Relaxed surfaces of Ti2Si2AlGe (Amm2)

Miller indices refer to the conventional cell with roughly a = 3.6 Å, b = 3.6 Å, c = 13.7 Å. A slab's termination, or an adsorbate's site, needn't be the most stable one. Unless it was free, the lattice is the bulk crystal's, which may come from another functional.

A (001) slab with H added as an adsorbate (8 Al, 8 Ge, 1 H, 16 Si and 16 Ti atoms), relaxed in r2SCAN with the first 24 atoms held:
49
Lattice="0 7.2529 0 -7.2338 -3.6264 0 0 0 26.2733" pbc="T T F"
Ti -5.425 0 6.367
Ti -1.808 0 6.367
Ti -5.425 3.626 6.367
Ti -1.808 3.626 6.367
Si -3.617 -1.813 6.454
Si -3.617 1.813 6.454
Si 0 1.813 6.454
Si 0 5.44 6.454
Si -5.425 -1.813 8.266
Si -5.425 1.813 8.266
Si -1.808 1.813 8.266
Si -1.808 5.44 8.266
Ti -3.617 0 8.684
Ti 0 0 8.684
Ti -3.617 3.626 8.684
Ti 0 3.626 8.684
Al -3.617 -1.813 10.843
Ge -5.425 0 10.791
Ge -1.808 0 10.791
Al -3.617 1.813 10.843
Al 0 1.813 10.843
Ge -5.425 3.626 10.791
Ge -1.808 3.626 10.791
Al 0 5.44 10.843
Ti -5.43 -1.816 12.913
Ti -5.43 1.816 12.913
Ti -1.803 1.811 12.913
Ti -1.803 5.442 12.913
Si -3.615 0 13.39
Si 0 0 13.432
Si -3.619 3.626 13.39
Si 0 3.626 13.378
Si -5.442 0 15.037
Si -1.792 3.626 15.037
Si -1.825 0 15.072
Si -5.409 3.626 15.072
Ti -3.617 -1.813 15.464
Ti -3.617 1.813 15.464
Ti 0 1.775 15.561
Ti 0 5.478 15.561
Al 0 3.626 17.533
Ge -5.391 -1.819 17.558
Al -3.617 0 17.584
Ge -5.391 1.819 17.558
Ge -1.843 1.808 17.558
Al -3.617 3.626 17.584
Ge -1.843 5.445 17.558
Al 0 0 18.031
H 0 0 19.621

A (001) slab with H added as an adsorbate (8 Al, 8 Ge, 1 H, 16 Si and 16 Ti atoms), relaxed in r2SCAN with the first 24 atoms held:
49
Lattice="0 7.2529 0 -7.2338 -3.6264 0 0 0 26.2733" pbc="T T F"
Ge -5.425 -1.813 6.099
Ge -5.425 1.813 6.099
Ge -1.808 1.813 6.099
Ge -1.808 5.44 6.099
Al -3.617 0 6.198
Al 0 0 6.198
Al -3.617 3.626 6.198
Al 0 3.626 6.198
Ti -3.617 -1.813 8.242
Ti -3.617 1.813 8.242
Ti 0 1.813 8.242
Ti 0 5.44 8.242
Si -5.425 0 8.709
Si -1.808 0 8.709
Si -5.425 3.626 8.709
Si -1.808 3.626 8.709
Si -3.617 0 10.354
Si 0 0 10.354
Si -3.617 3.626 10.354
Si 0 3.626 10.354
Ti -5.425 -1.813 10.843
Ti -5.425 1.813 10.843
Ti -1.808 1.813 10.843
Ti -1.808 5.44 10.843
Al -3.617 -1.813 12.924
Al -3.617 1.813 12.924
Al 0 1.811 12.916
Al 0 5.442 12.916
Ge -5.425 0 12.955
Ge -1.81 0 12.956
Ge -5.424 3.626 12.956
Ge -1.809 3.626 12.955
Ti 0 3.626 15.029
Ti -3.605 0 15.078
Ti 0 0 15.081
Ti -3.629 3.626 15.078
Si -5.421 -1.807 15.495
Si -5.421 1.807 15.495
Si -1.813 1.819 15.495
Si -1.813 5.434 15.495
Si 0 1.877 17.222
Si 0 5.376 17.222
Si -3.617 -1.813 17.296
Si -3.617 1.813 17.296
Ti -5.425 0 17.41
Ti -1.808 3.626 17.41
Ti -1.738 0 17.455
Ti -5.495 3.626 17.455
H 0 0 18.395

A (001) slab (8 Al, 8 Ge, 16 Si and 16 Ti atoms), relaxed in r2SCAN with the first 24 atoms held:
48
Lattice="0 7.2529 0 -7.2338 -3.6264 0 0 0 26.2733" pbc="T T F"
Ti -5.425 0 6.367
Ti -1.808 0 6.367
Ti -5.425 3.626 6.367
Ti -1.808 3.626 6.367
Si -3.617 -1.813 6.454
Si -3.617 1.813 6.454
Si 0 1.813 6.454
Si 0 5.44 6.454
Si -5.425 -1.813 8.266
Si -5.425 1.813 8.266
Si -1.808 1.813 8.266
Si -1.808 5.44 8.266
Ti -3.617 0 8.684
Ti 0 0 8.684
Ti -3.617 3.626 8.684
Ti 0 3.626 8.684
Al -3.617 -1.813 10.843
Ge -5.425 0 10.791
Ge -1.808 0 10.791
Al -3.617 1.813 10.843
Al 0 1.813 10.843
Ge -5.425 3.626 10.791
Ge -1.808 3.626 10.791
Al 0 5.44 10.843
Ti -5.425 -1.813 12.913
Ti -5.425 1.813 12.913
Ti -1.809 1.814 12.913
Ti -1.809 5.439 12.913
Si -3.616 0 13.396
Si 0 0 13.397
Si -3.617 3.626 13.396
Si 0 3.626 13.395
Si -5.426 0 15.047
Si -1.809 0 15.049
Si -5.425 3.626 15.049
Si -1.808 3.626 15.047
Ti -3.617 -1.813 15.515
Ti -3.617 1.813 15.515
Ti 0 1.812 15.515
Ti 0 5.44 15.515
Al -3.625 0 17.559
Al 0 0 17.561
Al -3.609 3.626 17.559
Al 0 3.626 17.556
Ge -5.425 -1.816 17.662
Ge -5.425 1.816 17.662
Ge -1.809 1.81 17.662
Ge -1.809 5.442 17.662
